Relaxed structures: R-3m Cs2O(0001) on R-3m Ba2NF(01-12)

2 cells of Cs2O(0001) on 1 of Ba2NF(01-12), with [1-210] along [2-1-10]; the film is strained by −3.3% and −4.3% in the plane and +4.6% along its normal. The learned potential PET-MAD placed the film on the substrate, for up to three pairs of terminations. DFT then relaxed up to 6 Å on each side of the interface, with the rest of the substrate held and the rest of the film rigid, and the same atoms of each slab alone.

The interface (14 Ba, 12 Cs, 7 F, 7 N and 6 O atoms), relaxed in r2SCAN+rVV10:
46
Lattice="3.9768 0 0 0 6.9592 0 0 0 56" pbc="T T F"
Ba 1.991 1.619 7
N 3.967 0.681 8.281
F 1.989 3.674 8.622
Ba 1.988 6.204 9.689
Ba 3.972 2.483 10.208
F 0.01 4.967 11.476
N 1.993 1.31 11.697
Ba 0 0.239 13.198
Ba 1.988 3.454 13.291
N 0 2.414 14.87
F 1.988 5.894 14.87
Ba 1.988 1.375 16.45
Ba 0 4.59 16.542
F 0 0.071 18.121
N 1.988 3.55 18.121
Ba 0 2.511 19.701
Ba 1.988 5.726 19.793
F 1.988 1.207 21.372
N 0 4.687 21.372
Ba 1.988 3.647 22.952
Ba 0 6.862 23.044
N 1.988 5.819 24.574
F 0.001 2.115 24.793
Ba 3.976 4.592 26.037
Ba 1.986 0.907 26.517
F 1.988 3.454 27.589
N 0.001 6.399 27.952
Ba 1.987 5.46 29.212
Cs 1.976 3.185 32.479
Cs 3.963 6.767 32.458
O 1.973 5.569 33.977
O 3.964 2.071 34.096
Cs 1.974 0.897 35.635
Cs 3.961 4.428 35.579
Cs 3.934 2.082 39.17
Cs 1.946 5.561 39.17
O 1.951 0.924 40.748
O 3.94 4.404 40.748
Cs 1.947 3.241 42.327
Cs 3.936 6.721 42.327
Cs 1.959 0.932 45.882
Cs 3.948 4.411 45.882
O 1.955 3.246 47.427
O 3.943 6.725 47.427
Cs 3.941 2.082 49.023
Cs 1.952 5.561 49.023

The strained slab of R-3m Cs2O(0001) alone (12 Cs and 6 O atoms), relaxed in r2SCAN+rVV10:
18
Lattice="3.9768 0 0 0 6.9592 0 0 0 30.24" pbc="T T F"
Cs 1.942 3.228 6.861
Cs 3.93 6.708 6.861
O 3.926 2.07 8.431
O 1.938 5.55 8.431
Cs 1.944 0.905 10.002
Cs 3.932 4.384 10.002
Cs 3.924 2.071 13.507
Cs 1.936 5.551 13.507
O 1.941 0.914 15.085
O 3.93 4.393 15.085
Cs 1.938 3.231 16.663
Cs 3.926 6.71 16.663
Cs 1.95 0.921 20.219
Cs 3.938 4.401 20.219
O 1.945 3.235 21.764
O 3.933 6.715 21.764
Cs 3.931 2.071 23.359
Cs 1.942 5.551 23.359
